Relaxed surfaces of TiN3Re4 (P-6m2)

Miller indices refer to the conventional cell with roughly a = 2.8 Å, c = 12.5 Å. A slab's termination, or an adsorbate's site, needn't be the most stable one. Unless it was free, the lattice is the bulk crystal's, which may come from another functional.

A (0001) slab (6 N, 8 Re and 2 Ti atoms), relaxed in r2SCAN:
16
Lattice="2.8411 0 0 0 4.9209 0 0 0 27.2188" pbc="T T F"
N 0 0.103 7.665
Re 1.421 4.061 8.685
Re 0 1.671 8.775
Re 0 4.9 10.813
Re 1.421 2.449 10.854
N 0 1.62 12.232
N 1.421 4.079 12.173
Ti 1.421 2.444 13.619
Ti 0 4.905 13.6
N 0 1.618 15.046
N 1.421 4.08 14.986
Re 1.421 2.439 16.405
Re 0 4.909 16.365
Re 1.421 4.131 18.444
Re 0 1.601 18.534
N 1.421 2.563 19.554

A (0001) slab (3 N, 4 Re and 1 Ti atoms), relaxed in r2SCAN with the first 4 atoms held:
8
Lattice="2.8411 0 0 -1.4205 2.4604 0 0 0 25.8057" pbc="T T F"
Re 0 0 10.832
N 0 1.64 12.216
Ti 0 0 13.609
N 0 1.64 15.002
N 0 0 7.54
Re 0 1.64 8.646
Re 0 0 16.379
Re 0 1.64 18.408
